Relaxed crystal structures

Tl2AgVCl6 (C2/m), relaxed in r2SCAN+U:
{"group": "C2/m", "cell": {"a": 12.16, "b": 6.983, "c": 6.598, "beta": 91.06}, "sites": [["Tl", "4i", 0.3338, 0, 0.6625], ["Ag", "2a", 0, 0, 0], ["V", "2c", 0, 0, 0.5], ["Cl", "4i", 0.1604, 0, 0.29], ["Cl", "8j", 0.0814, 0.2426, 0.7113]]}

TlVCl3 (P63/mmc), relaxed in r2SCAN+U:
{"group": "P6_3/mmc", "cell": {"a": 6.976, "c": 6.008}, "sites": [["Tl", "2d", "1/3", "2/3", 0.75], ["V", "2a", 0, 0, 0], ["Cl", "6h", 0.1637, 0.3274, 0.25]]}

CsVCl3 (P63/mmc), relaxed in r2SCAN+U:
{"group": "P6_3/mmc", "cell": {"a": 7.302, "c": 6.074}, "sites": [["Cs", "2d", "1/3", "2/3", 0.75], ["V", "2a", 0, 0, 0], ["Cl", "6h", 0.1568, 0.3136, 0.25]]}

CsVMoCl6 (P3m1), relaxed in r2SCAN+U:
{"group": "P3m1", "cell": {"a": 7.327, "c": 6.134}, "sites": [["Cs", "1b", "1/3", "2/3", 0.745], ["V", "1a", 0, 0, -0.001], ["Mo", "1a", 0, 0, 0.494], ["Cl", "3d", 0.1547, 0.8453, 0.2484], ["Cl", "3d", 0.8469, 0.1531, 0.7448]]}

CsVMoCl6 (P3m1), relaxed in r2SCAN+U:
{"group": "P3m1", "cell": {"a": 7.298, "c": 6.362}, "sites": [["Cs", "1b", "1/3", "2/3", 0.745], ["V", "1a", 0, 0, 0.0055], ["Mo", "1a", 0, 0, 0.5021], ["Cl", "3d", 0.1528, 0.8472, 0.258], ["Cl", "3d", 0.8482, 0.1518, 0.7508]]}

VTcCl6 (P-31m), relaxed in r2SCAN+U:
{"group": "P-31m", "cell": {"a": 6.38, "c": 5.905}, "sites": [["V", "1a", 0, 0, 0], ["Tc", "1b", 0, 0, 0.5], ["Cl", "6k", 0.2978, 0, 0.2591]]}

VTcCl6 (P-31m), relaxed in r2SCAN+U:
{"group": "P-31m", "cell": {"a": 6.35, "c": 6.249}, "sites": [["V", "1a", 0, 0, 0], ["Tc", "1b", 0, 0, 0.5], ["Cl", "6k", 0.2947, 0, 0.2665]]}

VReCl6 (P-31m), relaxed in r2SCAN+U:
{"group": "P-31m", "cell": {"a": 6.395, "c": 5.92}, "sites": [["V", "1a", 0, 0, 0], ["Re", "1b", 0, 0, 0.5], ["Cl", "6k", 0.2978, 0, 0.2609]]}

VReCl6 (R-3), relaxed in r2SCAN+U:
{"group": "R-3", "cell": {"a": 6.079, "c": 16.571}, "sites": [["Re", "3a", 0, 0, 0], ["V", "3b", 0, 0, 0.5], ["Cl", "18f", 0.3186, 0.3212, 0.0815]]}

KVWCl6 (P3), relaxed in r2SCAN+U:
{"group": "P3", "cell": {"a": 7.066, "c": 6.123}, "sites": [["K", "1b", "1/3", "2/3", 0.8], ["V", "1a", 0, 0, -0.0474], ["W", "1a", 0, 0, 0.4469], ["Cl", "3d", 0.2218, 0.9102, 0.2018], ["Cl", "3d", 0.787, 0.0974, 0.6974]]}

VReCl6 (P-31m), relaxed in r2SCAN+U:
{"group": "P-31m", "cell": {"a": 6.363, "c": 6.284}, "sites": [["V", "1a", 0, 0, 0], ["Re", "1b", 0, 0, 0.5], ["Cl", "6k", 0.2939, 0, 0.2676]]}

VReCl6 (P-31m), relaxed in r2SCANh:
{"group": "P-31m", "cell": {"a": 6.408, "c": 5.893}, "sites": [["V", "1a", 0, 0, 0], ["Re", "1b", 0, 0, 0.5], ["Cl", "6k", 0.2967, 0, 0.2602]]}
